Relaxed structures: I4/mmm Ba2SnO4(001) on Fd-3m Ge(100)

5 cells of Ba2SnO4(001) on 5 of Ge(100), with [210] along [01-3]; the film is strained by −3.5% and −3.5% in the plane and +2.8% along its normal. The learned potential PET-MAD placed the film on the substrate, for up to three pairs of terminations. DFT then relaxed up to 6 Å on each side of the interface, with the rest of the substrate held and the rest of the film rigid, and the same atoms of each slab alone.

The interface (30 Ba, 80 Ge, 10 H, 60 O and 15 Sn atoms), relaxed in r2SCAN+rVV10:
195
Lattice="4.0008 8.0016 0 -8.0016 4.0008 0 0 0 56" pbc="T T F"
H -2.807 2.016 6.571
H -1.188 2.007 6.576
H -6.807 6.016 6.571
H -5.189 6.008 6.576
H -2.807 6.016 6.571
H -1.188 6.008 6.576
H 1.194 6.016 6.571
H 2.812 6.008 6.576
H -2.807 10.017 6.571
H -1.188 10.009 6.576
Ge -3.996 2.009 7.516
Ge 0.005 2.009 7.516
Ge -3.996 6.01 7.516
Ge 0.005 6.01 7.516
Ge -3.996 10.011 7.516
Ge 0.003 0.008 8.893
Ge -3.997 4.009 8.893
Ge 0.003 4.009 8.893
Ge -3.997 8.01 8.893
Ge 0.003 8.01 8.893
Ge -5.998 4.005 10.302
Ge -1.997 4.005 10.302
Ge 2.004 4.005 10.302
Ge -1.997 8.006 10.302
Ge 2.004 8.006 10.302
Ge -1.999 2.005 11.723
Ge -6 6.005 11.723
Ge -1.999 6.005 11.723
Ge 2.001 6.005 11.723
Ge -2 10.006 11.723
Ge -4.001 2 13.14
Ge 0 2 13.14
Ge -4.001 6.001 13.14
Ge 0 6.001 13.14
Ge -4.001 10.002 13.14
Ge 0 0 14.554
Ge -4.001 4.001 14.554
Ge 0 4.001 14.554
Ge -4.001 8.002 14.554
Ge 0 8.002 14.554
Ge -6.001 4.001 15.969
Ge -2 4.001 15.969
Ge 2 4.001 15.969
Ge -2 8.002 15.969
Ge 2 8.002 15.969
Ge -2 2 17.383
Ge -6.001 6.001 17.383
Ge -2 6.001 17.383
Ge 2 6.001 17.383
Ge -2 10.002 17.383
Ge -4.001 2 18.798
Ge 0 2 18.798
Ge -4.001 6.001 18.798
Ge 0 6.001 18.798
Ge -4.001 10.002 18.798
Ge 0 0 20.212
Ge -4.001 4.001 20.212
Ge 0 4.001 20.212
Ge -4.001 8.002 20.212
Ge 0 8.002 20.212
Ge -6.001 4.001 21.627
Ge -2 4.001 21.627
Ge 2 4.001 21.627
Ge -2 8.002 21.627
Ge 2 8.002 21.627
Ge -2 2 23.041
Ge -6.001 6.001 23.041
Ge -2 6.001 23.041
Ge 2 6.001 23.041
Ge -2 10.002 23.041
Ge -0.006 1.913 24.436
Ge 0.009 6.091 24.431
Ge -4.018 2.066 24.46
Ge -4 5.995 24.501
Ge -3.985 9.928 24.452
Ge 0.009 4.004 25.686
Ge 0.029 8.097 25.899
Ge -3.994 11.895 25.883
Ge -4.034 4.024 25.975
Ge -3.946 7.967 25.965
Ge -1.921 3.899 27.242
Ge 1.946 4.125 27.231
Ge 2.024 7.991 27.318
Ge -6.032 3.857 27.468
Ge -1.957 8.16 27.461
Ge -6.973 6.034 28.063
Ge -1.021 5.999 28.08
Ge -1.375 1.99 28.722
Ge 1.408 6.006 28.72
Ge -2.802 9.98 29.113
O -1.968 10.037 30.711
Ba -0.145 3.983 31.536
Ba 0.69 9.593 31.537
O -2.919 4.454 31.626
Ba -5.749 4.823 31.556
Ba 2.939 6.419 31.643
Ba -2.548 7.142 31.552
O -5.385 7.53 31.634
O -0.507 1.167 31.678
O 0.215 6.795 31.676
O -4.601 3.158 33.516
O -3.699 8.822 33.511
O -0.995 8.434 33.584
O -3.31 11.551 33.621
Sn -0.534 1.183 33.699
O -1.761 2.78 33.73
Sn -2.963 4.377 33.666
O 1.462 5.207 33.749
O -4.151 5.989 33.744
Sn 0.224 6.805 33.703
Sn -5.339 7.601 33.671
O 1.057 2.395 33.797
O -1.363 5.59 33.789
O 1.844 7.994 33.75
Sn -2.149 9.99 33.922
Ba -0.152 3.991 35.692
Ba -5.743 4.854 35.729
Ba 2.99 6.397 35.736
Ba -2.563 7.125 35.732
Ba 0.71 9.591 35.728
O -0.53 1.145 35.819
O -3.022 4.337 35.798
O 0.218 6.844 35.82
O -5.275 7.643 35.8
O -2.147 9.984 35.918
O -0.152 3.988 38.417
O -5.753 4.789 38.417
O 3.049 6.389 38.417
O -2.553 7.189 38.417
O 0.648 9.59 38.417
Ba -0.55 1.19 38.509
Ba -2.951 4.391 38.509
Ba 0.25 6.792 38.509
Ba -5.351 7.592 38.509
Ba -2.151 9.992 38.509
O 1.049 2.389 40.532
O -1.752 2.79 40.534
O -4.552 3.19 40.532
Sn -0.152 3.989 40.533
Sn -5.753 4.79 40.533
O 1.449 5.19 40.534
O -1.351 5.59 40.532
O -4.152 5.99 40.534
Sn 3.049 6.39 40.533
Sn -2.552 7.19 40.533
O 1.849 7.991 40.532
O -0.952 8.391 40.534
O -3.752 8.791 40.532
Sn 0.649 9.59 40.533
O -3.352 11.592 40.534
Ba -0.551 1.19 42.556
Ba -2.951 4.391 42.556
Ba 0.249 6.791 42.556
Ba -5.352 7.591 42.556
Ba -2.151 9.992 42.556
O -0.152 3.989 42.651
O -5.754 4.789 42.651
O 3.048 6.389 42.651
O -2.553 7.189 42.651
O 0.648 9.59 42.651
O -0.551 1.191 45.232
O -2.952 4.392 45.232
O 0.249 6.792 45.232
O -5.352 7.593 45.232
O -2.151 9.993 45.232
Ba -0.152 3.991 45.326
Ba -5.753 4.791 45.326
Ba 3.048 6.391 45.326
Ba -2.553 7.191 45.326
Ba 0.648 9.592 45.326
Sn -0.551 1.19 47.346
O 1.049 2.39 47.346
O -1.752 2.789 47.344
O -4.552 3.19 47.346
Sn -2.952 4.39 47.346
O 1.449 5.19 47.344
O -1.351 5.59 47.346
O -4.152 5.99 47.344
Sn 0.249 6.791 47.346
Sn -5.352 7.591 47.346
O 1.849 7.991 47.346
O -0.952 8.391 47.344
O -3.752 8.791 47.346
Sn -2.151 9.991 47.346
O -3.352 11.591 47.344
O -0.551 1.188 49.425
Ba -0.148 3.99 49.372
O -2.952 4.389 49.425
Ba -5.749 4.79 49.372
Ba 3.052 6.391 49.372
O 0.249 6.789 49.425
Ba -2.549 7.191 49.372
O -5.352 7.589 49.425
Ba 0.652 9.591 49.372
O -2.152 9.99 49.425

The strained slab of I4/mmm Ba2SnO4(001) alone (30 Ba, 60 O and 15 Sn atoms), relaxed in r2SCAN+rVV10:
105
Lattice="4.0008 8.0016 0 -8.0016 4.0008 0 0 0 32" pbc="T T F"
O -0.543 1.187 7.102
O -2.943 4.389 7.102
O 0.258 6.79 7.102
O -5.342 7.589 7.102
O -2.142 9.99 7.103
Ba -0.141 3.99 7.171
Ba -5.741 4.79 7.17
Ba 3.06 6.391 7.171
Ba -2.541 7.191 7.17
Ba 0.66 9.59 7.171
Sn -0.541 1.189 9.183
O 1.059 2.389 9.184
O -1.742 2.789 9.184
O -4.543 3.189 9.185
Sn -2.942 4.389 9.183
O 1.459 5.189 9.183
O -1.341 5.589 9.184
O -4.142 5.99 9.186
Sn 0.259 6.79 9.183
Sn -5.342 7.59 9.182
O 1.859 7.99 9.185
O -0.942 8.39 9.186
O -3.742 8.79 9.185
Sn -2.142 9.991 9.183
O -3.342 11.591 9.184
Ba -0.141 3.99 11.208
Ba -5.743 4.79 11.208
Ba 3.059 6.39 11.208
Ba -2.542 7.191 11.209
Ba 0.659 9.591 11.208
O -0.541 1.189 11.295
O -2.942 4.389 11.295
O 0.259 6.789 11.295
O -5.343 7.59 11.295
O -2.142 9.991 11.296
O -0.143 3.987 13.884
O -5.744 4.788 13.884
O 3.057 6.388 13.884
O -2.544 7.188 13.884
O 0.657 9.589 13.884
Ba -0.542 1.189 13.976
Ba -2.942 4.39 13.976
Ba 0.259 6.79 13.976
Ba -5.343 7.591 13.976
Ba -2.142 9.991 13.976
O 1.058 2.389 15.998
O -1.743 2.789 16
O -4.543 3.189 15.998
Sn -0.143 3.988 16
Sn -5.744 4.788 16
O 1.458 5.189 16
O -1.342 5.589 15.998
O -4.143 5.989 16
Sn 3.058 6.389 16
Sn -2.543 7.189 16
O 1.858 7.99 15.998
O -0.943 8.39 16
O -3.743 8.79 15.998
Sn 0.658 9.589 16
O -3.343 11.591 16
Ba -0.542 1.189 18.023
Ba -2.942 4.39 18.023
Ba 0.258 6.79 18.023
Ba -5.343 7.59 18.023
Ba -2.142 9.991 18.023
O -0.143 3.988 18.117
O -5.745 4.788 18.117
O 3.057 6.388 18.117
O -2.544 7.188 18.117
O 0.657 9.589 18.117
O -0.542 1.19 20.698
O -2.943 4.391 20.698
O 0.258 6.791 20.698
O -5.343 7.592 20.698
O -2.143 9.992 20.698
Ba -0.143 3.99 20.793
Ba -5.745 4.79 20.793
Ba 3.057 6.39 20.793
Ba -2.544 7.19 20.793
Ba 0.657 9.591 20.793
Sn -0.542 1.189 22.813
O 1.058 2.389 22.813
O -1.743 2.788 22.811
O -4.543 3.189 22.813
Sn -2.943 4.389 22.813
O 1.458 5.189 22.811
O -1.342 5.59 22.813
O -4.143 5.989 22.811
Sn 0.258 6.79 22.813
Sn -5.343 7.59 22.813
O 1.858 7.99 22.813
O -0.943 8.39 22.811
O -3.743 8.79 22.813
Sn -2.143 9.99 22.813
O -3.343 11.59 22.811
Ba -0.139 3.989 24.838
Ba -5.74 4.789 24.838
Ba 3.061 6.39 24.838
Ba -2.54 7.19 24.838
Ba 0.661 9.59 24.838
O -0.542 1.187 24.892
O -2.943 4.388 24.892
O 0.258 6.788 24.892
O -5.343 7.588 24.892
O -2.143 9.989 24.892
